Relaxed surfaces of TaZr6TlBa6O21 (R-3)

Miller indices refer to the conventional cell with roughly a = 15.6 Å, c = 7.2 Å. A slab's termination, or an adsorbate's site, needn't be the most stable one. Unless it was free, the lattice is the bulk crystal's, which may come from another functional.

A (21-31) slab (18 Ba, 63 O, 3 Ta, 3 Tl and 18 Zr atoms), relaxed in r2SCAN with the first 35 atoms held:
105
Lattice="9.3452 0 0 1.8467 13.1131 0 0 0 26.4085" pbc="T T F"
O 1.867 13.077 12.084
Ba 2.799 0.942 12.174
O 5.521 1.862 12.171
Tl 8.403 2.818 12.169
O 1.94 3.774 12.168
Ba 4.662 4.693 12.164
Ba 0.926 6.563 12.171
O 3.74 7.451 12.157
Ba 6.529 8.441 12.168
O 9.327 9.374 12.169
Ba 2.779 10.308 12.17
O 5.568 11.298 12.182
Ba 8.382 12.186 12.167
O 7.441 5.672 12.255
O 5.649 6.498 14.232
O 8.381 7.42 14.221
O 1.844 8.406 14.224
O 4.603 9.405 14.198
O 7.48 10.376 14.208
O 10.283 11.228 14.223
O 4.64 0.044 14.299
Zr 9.338 0.026 14.251
O 7.442 0.896 14.315
O 0.974 1.867 14.324
Zr 5.611 1.895 14.255
O 3.734 2.866 14.299
Zr 1.845 3.762 14.253
O 6.542 3.852 14.301
O 9.273 4.773 14.29
O 2.789 5.636 14.261
Ta 7.461 5.636 14.261
Zr 3.732 7.51 14.27
Zr 9.312 9.377 14.268
Zr 5.585 11.246 14.272
O 3.712 12.192 14.261
O 5.673 1.753 7.989
O 1.829 3.652 7.984
O 7.478 5.736 7.998
O 3.785 7.265 7.98
O 9.08 9.268 8.005
Tl 2.875 10.238 8.004
O 5.78 11.363 8
O 9.306 0.201 8.107
Ba 2.825 0.93 8.099
Ba 8.421 2.808 8.139
Ba 4.633 4.713 8.105
Ba 10.256 6.601 8.092
Ba 6.535 8.421 8.076
Ba 8.359 12.18 8.074
Ta 9.344 0.003 10.008
Zr 5.623 1.873 10.019
O 3.739 2.785 9.998
Zr 1.849 3.733 10.02
O 6.497 3.776 9.963
O 9.366 4.743 9.99
O 2.808 5.58 10.049
Zr 7.471 5.632 10.013
Zr 3.724 7.492 9.981
O 1.828 8.392 10.022
O 4.67 9.368 10.016
Zr 9.328 9.385 9.988
Zr 5.583 11.253 9.994
O 10.285 11.322 10.022
O 3.652 12.237 10.028
O 4.646 0.027 10.106
O 7.522 0.856 10.081
O 0.935 1.787 10.089
O 5.608 6.566 10.107
O 8.384 7.518 10.146
O 7.462 10.359 10.137
O 7.47 5.602 16.318
Ba 2.792 0.986 16.431
O 5.591 1.878 16.41
Ba 8.4 2.832 16.449
O 1.846 3.8 16.405
Ba 4.644 4.712 16.437
Ba 10.264 6.585 16.446
O 3.653 7.52 16.409
O 9.39 9.42 16.405
Ba 2.766 10.315 16.435
O 5.56 11.314 16.429
Ba 8.4 12.201 16.436
O 1.861 13.083 16.399
Tl 6.528 8.432 16.483
Zr 7.446 5.679 18.323
Ta 5.588 11.254 18.286
Zr 9.34 0.013 18.376
O 7.476 0.93 18.401
O 0.929 1.888 18.402
Zr 5.595 1.911 18.375
O 3.725 2.825 18.412
Zr 1.841 3.784 18.378
O 6.525 3.751 18.381
O 9.309 4.702 18.393
O 2.78 5.679 18.431
Zr 3.73 7.525 18.373
O 1.842 8.491 18.441
Zr 9.32 9.381 18.373
O 10.256 11.262 18.441
O 3.806 12.166 18.434
O 6.458 13.053 18.429
O 5.564 6.553 18.469
O 8.421 7.501 18.461
O 4.663 9.523 18.484
O 7.366 10.425 18.478

A (12-32) slab (24 Ba, 84 O, 4 Ta, 4 Tl and 24 Zr atoms), relaxed in r2SCAN with the first 52 atoms held:
140
Lattice="10.244 0 0 -3.4373 16.8937 0 0 0 27.5635" pbc="T T F"
O 2.571 12.924 11.601
O -2.6 12.849 11.674
O 3.487 6.37 11.799
Ba 8.536 6.368 11.865
Zr 1.682 14.824 11.858
O 0.906 16.746 12.112
O 1.651 10.219 12.246
O 5.949 16.734 12.172
Zr 3.409 1.709 12.283
Ba 6.825 10.166 12.291
O 2.561 3.617 12.499
O 7.683 3.617 12.499
Zr 1.713 5.524 12.714
Ba 5.104 13.961 12.707
O 5.979 7.393 12.825
O 0.034 13.908 12.752
O 0.779 7.381 12.886
Ba 6.83 0.865 13.133
Zr 0.003 9.303 13.14
O 1.635 0.864 13.199
O 4.284 11.278 13.324
O -0.887 11.203 13.396
O 0.006 4.621 13.514
Zr -1.724 13.113 13.549
Ba 5.113 4.65 13.557
O 2.583 14.978 13.738
O -2.623 15.066 13.826
Ta 0 0 13.98
O -1.719 8.447 13.98
Tl 3.403 8.447 13.98
O 9.43 1.828 14.135
O 4.224 1.916 14.223
Zr 8.53 3.781 14.412
Ba 1.694 12.243 14.403
O 6.801 12.273 14.446
O 2.522 5.616 14.637
O 7.693 5.691 14.564
Zr 6.804 7.591 14.821
Ba -0.023 16.029 14.828
O 5.172 16.03 14.762
O 0.827 9.501 15.135
O 6.028 9.512 15.074
O 6.773 2.986 15.208
Zr 5.093 11.37 15.246
Ba 1.703 2.933 15.254
O -0.876 13.277 15.462
O 4.246 13.277 15.462
Ba -0.018 6.728 15.669
O 5.156 6.675 15.715
Zr 3.398 15.184 15.677
O 5.901 0.148 15.849
O 0.857 0.16 15.788
O 0.868 14.079 7.173
O -0.704 16.625 7.932
Tl 6.747 5.514 8.098
O 1.649 6.027 8.27
Ta -0.276 14.787 8.331
O 0.981 3.211 8.457
O 3.845 16.2 8.472
Zr 1.517 1.335 8.677
Ba 5.051 9.702 8.721
O -0.045 9.774 8.737
O 5.692 3.34 8.845
O -1.633 13.567 8.763
Ba 3.281 13.693 8.885
Zr 0.095 5.175 8.956
Ba 5.284 0.75 9.186
O -0.939 7.008 9.19
O 4.342 7.209 9.254
O 7.452 10.802 9.263
O -0.028 0.545 9.437
Zr -1.617 8.937 9.406
O 2.771 10.857 9.511
Ba 3.43 4.526 9.606
O 8.473 4.29 9.686
Ba 1.775 8.131 9.77
O 5.849 14.486 9.796
O 0.87 14.75 9.821
Zr 6.915 12.752 9.852
Zr 4.985 16.475 9.995
O 2.62 1.63 10.249
O 6.73 8.157 10.214
Ba 0.192 11.694 10.348
O 7.566 1.466 10.465
Zr 6.819 3.413 10.52
O 5.182 11.868 10.458
O 0.8 5.19 10.811
O 5.964 5.432 10.833
Ta 5.127 7.219 10.993
O 3.444 15.573 11.101
O 4.36 9.114 11.223
Tl -1.903 15.775 11.208
O -1.005 9.222 11.286
Zr 3.395 10.984 11.418
Ba -0.14 2.577 11.506
O 5.096 2.582 11.526
Ba -1.595 10.542 16.025
Zr 5.182 2.053 16.111
O 3.343 10.569 16.123
O -0.842 4.178 16.294
Ba 6.962 14.404 16.347
O 4.238 3.968 16.422
O 1.719 14.291 16.402
Zr 3.403 5.867 16.538
O 2.423 7.798 16.721
O 7.803 7.836 16.696
O 3.322 1.273 16.843
Ta 1.692 9.688 16.99
O 0.909 11.522 17.086
O 5.855 11.559 17.33
O -0.788 15.414 17.449
Zr 0.047 13.51 17.483
O 1.681 5.028 17.565
Ba 6.644 4.979 17.667
Ba 5.083 8.62 17.829
O 0.096 8.882 17.823
O 4.224 15.125 17.796
Zr 1.71 0.425 17.879
O 5.79 2.207 18.147
O 0.89 2.38 18.089
Zr -0.157 4.134 18.105
O -1.813 12.664 18.101
Ba 3.211 12.448 18.224
O 4.054 6.148 18.43
Zr 8.42 7.934 18.582
O 2.697 9.723 18.631
O 6.87 16.068 18.61
Ba 1.421 16.369 18.624
O -0.618 6.215 18.655
Ba 3.396 3.185 18.883
Zr 6.954 11.793 18.907
O 1.179 13.801 19.04
O 8.449 3.515 19.096
O 7.553 9.915 19.062
Tl 7.716 1.515 19.226
O 6.849 7.105 19.205
Ba 1.803 7.205 19.224
Zr 5.343 15.302 19.32
O 2.807 0.71 19.457
O 5.733 13.386 19.715

A (40-41) slab (24 Ba, 84 O, 4 Ta, 4 Tl and 24 Zr atoms), relaxed in r2SCAN with the first 51 atoms held:
140
Lattice="13.2425 0 0 4.0148 12.6192 0 0 0 28.0675" pbc="T T F"
O 5.343 1.824 11.912
Ba 11.919 1.796 11.921
O 7.243 8.142 11.872
O 13.834 8.093 11.953
Ta 11.939 8.73 12.135
Ba 7.945 3.046 12.349
O 10.045 9.368 12.317
O 1.278 3.017 12.358
O 3.393 9.319 12.398
Zr 7.977 9.965 12.575
O 10.629 4.219 12.768
Ba 3.973 4.295 12.793
O 12.541 10.527 12.797
O 6.009 10.643 12.767
Zr 3.99 11.225 13.001
Ba 13.249 5.535 13.227
O 8.676 11.861 13.196
O 6.588 5.483 13.302
O 15.273 11.876 13.307
Zr 13.275 12.464 13.438
O 0.652 0.476 13.669
O 7.273 0.476 13.669
O 2.659 6.786 13.669
Tl 9.28 6.786 13.669
Zr 5.285 1.108 13.9
O 3.288 1.697 14.031
O 11.972 8.089 14.036
O 9.884 1.711 14.142
Ba 5.311 8.037 14.111
Zr 1.328 2.347 14.337
O 6.02 3.045 14.541
Ba 14.587 9.277 14.546
O 12.552 2.929 14.571
O 7.931 9.353 14.57
Zr 10.584 3.607 14.763
O 1.925 4.253 14.94
O 8.516 4.204 15.022
Ba 10.616 10.526 14.989
O 4.04 10.555 14.98
Ta 6.621 4.842 15.203
O 4.727 5.479 15.385
O 13.218 11.748 15.426
Ba 6.642 11.776 15.418
O 11.318 5.43 15.467
Zr 2.659 6.076 15.644
O 5.311 0.33 15.837
O 13.933 6.755 15.835
Ba 11.898 0.406 15.861
O 7.223 6.638 15.866
Zr 11.914 7.336 16.069
O 3.358 7.972 16.264
O 5.466 3.608 8.143
Ba 12.11 3.416 8.162
O 7.333 9.608 8.181
O 9.994 10.623 8.23
Tl 14.982 9.72 8.35
Zr 11.86 10.376 8.439
O 3.544 10.931 8.395
O 14.381 4.613 8.522
Ba 7.773 4.526 8.557
Zr 7.875 11.366 8.721
O 12.62 12.063 8.758
O 11.429 0.782 8.949
Ba 3.978 5.558 8.912
O 10.79 5.748 8.861
O 5.921 12.136 8.937
Ta 4.023 12.586 9.24
O 4.776 0.555 9.332
O 6.552 6.751 9.318
Ba 13.312 6.775 9.454
Zr 9.358 1.217 9.612
O 13.805 1.854 9.582
O 7.488 1.97 9.636
O 2.68 8.082 9.611
Ba 8.985 8.123 9.606
Zr 5.32 2.482 9.748
O 10.036 3.14 9.851
Ba 5.305 9.223 9.874
O 11.907 9.381 10.094
O 3.372 3.183 10.214
Zr 1.4 3.732 10.316
O 12.569 4.316 10.642
O 8.079 10.739 10.583
O 6.041 4.293 10.741
Zr 10.599 5.067 10.767
O 8.612 5.566 10.922
O 3.969 12.093 11.001
O 1.934 5.617 11.071
Ba 10.517 12.06 11.156
Zr 6.594 6.202 11.281
O 4.585 6.797 11.445
O 11.37 6.964 11.428
Ba 2.735 0.635 11.514
O 9.335 0.687 11.46
Zr 2.659 7.556 11.686
O 1.228 1.551 16.334
Ba 7.839 1.542 16.377
O 10.007 7.968 16.453
Zr 8.005 8.635 16.574
O 5.969 9.236 16.721
O 12.648 9.164 16.668
Tl 4.162 2.67 16.763
O 10.677 2.872 16.761
Ba 13.18 4.141 17.038
O 6.559 4.126 17.087
Zr 3.992 9.806 17.054
O 15.26 10.476 17.104
O 8.462 10.563 17.056
Zr 13.228 11.07 17.504
O 11.218 11.586 17.6
O 2.586 5.442 17.682
O 4.666 11.773 17.773
Ba 9.157 5.606 18.005
O 9.988 0.347 18.075
Ta 1.233 0.978 18.106
O 12.203 6.51 18.078
Zr 9.321 12.272 18.07
Ba 5.475 6.753 18.194
O 3.022 0.272 18.272
O 5.912 1.587 18.436
Ba 14.675 7.998 18.441
O 12.624 1.5 18.497
O 7.898 8.064 18.486
Zr 10.517 2.252 18.613
O 8.599 2.858 18.82
O 1.754 2.717 18.939
O 3.973 9.002 18.878
Zr 6.572 3.526 19.033
Zr 2.634 4.417 19.348
Ba 10.754 9.203 19.279
O 13.399 10.117 19.252
Ba 6.766 10.296 19.294
O 11.309 4.036 19.411
O 7.195 5.261 19.532
O 4.572 4.22 19.588
O 9.127 11.188 19.671
Tl 15.544 11.282 19.83
Zr 12.297 5.716 19.926
O 14.367 5.557 20.142
O 11.316 7.064 20.735

A (10-11) slab (24 Ba, 84 O, 4 Ta, 4 Tl and 24 Zr atoms), relaxed in r2SCAN with the first 52 atoms held:
140
Lattice="10.244 0 0 0 15.6331 0 0 0 28.6067" pbc="T T F"
Zr 1.713 5.592 12.024
Zr 6.835 13.408 12.024
O 4.224 1.681 12.052
O 9.346 9.498 12.052
O 0.006 4.453 12.422
O 5.128 12.269 12.422
Ba 5.113 4.464 12.473
Ba 10.235 12.28 12.473
O 5.979 7.279 12.835
O 0.857 15.096 12.835
Zr 8.53 3.336 12.934
O 0.779 7.245 12.887
Zr 3.408 11.152 12.934
O 5.901 15.062 12.887
Ba 1.703 2.231 13.392
O 6.773 2.297 13.37
Ba 6.825 10.048 13.392
O 1.651 10.114 13.37
O 2.522 4.948 13.838
O 7.693 5.045 13.799
O 7.644 12.765 13.838
O 2.571 12.861 13.799
Zr 5.125 1.111 13.85
Zr 0.003 8.927 13.85
O 3.403 0 14.303
Tl 8.525 0 14.303
Tl 3.403 7.817 14.303
O 8.525 7.817 14.303
O 4.235 2.772 14.808
O 9.406 2.868 14.769
Zr 6.804 6.706 14.757
O 9.357 10.588 14.808
O 4.284 10.685 14.769
Zr 1.682 14.522 14.757
O 5.156 5.519 15.237
Ba 10.226 5.586 15.215
O 0.034 13.336 15.237
Ba 5.104 13.402 15.215
O 0.906 0.571 15.72
Zr 3.398 4.481 15.673
O 6.028 8.388 15.72
Zr 8.52 12.298 15.673
O 5.949 0.538 15.772
O 0.827 8.354 15.772
Ba 6.816 3.353 16.134
Ba 1.694 11.169 16.134
O 1.679 3.364 16.185
O 6.801 11.18 16.185
Zr 10.215 2.225 16.583
O 7.705 6.135 16.555
Zr 5.093 10.042 16.583
O 2.583 13.952 16.555
O 6.355 14.282 7.299
Tl 1.482 0.477 7.872
O 2.228 2.751 8.516
Zr 9.931 6.855 8.465
Zr 4.939 14.485 8.506
O 7.735 2.869 8.639
O 2.36 10.479 8.612
O 7.431 10.951 8.57
O 3.42 13.188 8.616
O 8.482 5.688 8.685
Ba 8.337 13.437 8.672
Ba 3.537 5.6 9.035
O 9.598 0.53 9.339
O 4.365 0.627 9.259
O 9.451 8.434 9.305
Ba 4.959 10.779 9.27
Zr 1.756 12.136 9.331
Zr 6.88 4.368 9.386
O 4.186 8.172 9.429
Ba 10.17 3.155 9.703
O 5.028 3.545 9.68
O 10.095 11.409 9.695
O 0.957 6.194 9.752
Zr 3.362 2.243 10.078
Zr 8.423 10.241 10.064
O 6.029 13.986 10.105
O 5.906 6.184 10.247
O 0.898 14.038 10.224
Ba 6.912 1.109 10.559
O 6.715 8.94 10.683
Ba 1.762 8.985 10.685
O 1.692 1.093 10.766
Ta 5.135 7.852 11.029
Ta 0.021 15.577 11.026
O 2.555 3.988 11.053
O 2.486 11.742 11.126
O 7.638 4.026 11.158
O 7.736 11.75 11.242
O 8.587 14.561 11.424
O 3.416 6.672 11.507
Ba 3.37 14.546 11.642
Ba 8.414 6.828 11.686
O 9.392 1.681 11.888
O 4.245 9.449 11.908
O 2.537 6.136 16.719
O 7.684 14 16.698
Ba 3.515 0.989 16.921
Ba 8.559 8.903 16.965
O 8.513 1.145 17.099
O 3.341 8.889 17.183
O 4.29 3.791 17.449
O 4.193 11.699 17.365
O 9.442 11.708 17.481
O 9.374 3.829 17.554
Ta 1.664 7.873 17.581
Ta 6.794 15.597 17.577
O 10.237 6.724 17.84
O 5.213 14.51 17.923
Ba 10.167 14.465 17.922
Ba 5.017 6.708 18.048
O 6.023 1.633 18.359
O 0.786 9.412 18.382
Zr 8.567 5.574 18.529
O 5.899 9.463 18.502
Zr 3.506 13.209 18.543
O 0.727 1.623 18.855
O 6.901 4.271 18.927
Ba 1.759 4.662 18.903
O 1.834 12.041 18.912
Zr 5.049 3.449 19.221
O 7.743 15.277 19.178
O 7.564 7.189 19.347
O 2.33 7.287 19.268
Zr 10.173 11.313 19.276
Ba 6.969 12.67 19.336
O 2.478 15.015 19.302
Ba 8.391 2.216 19.572
O 3.447 2.129 19.922
Ba 3.592 10.013 19.935
O 4.194 4.948 19.967
O 8.508 10.262 19.991
O 4.497 12.499 20.037
O 9.569 12.971 19.994
Zr 1.997 0.962 20.141
O 9.701 5.066 20.09
Zr 6.99 8.965 20.101
Tl 0.202 7.34 20.735
O 5.573 9.168 21.307
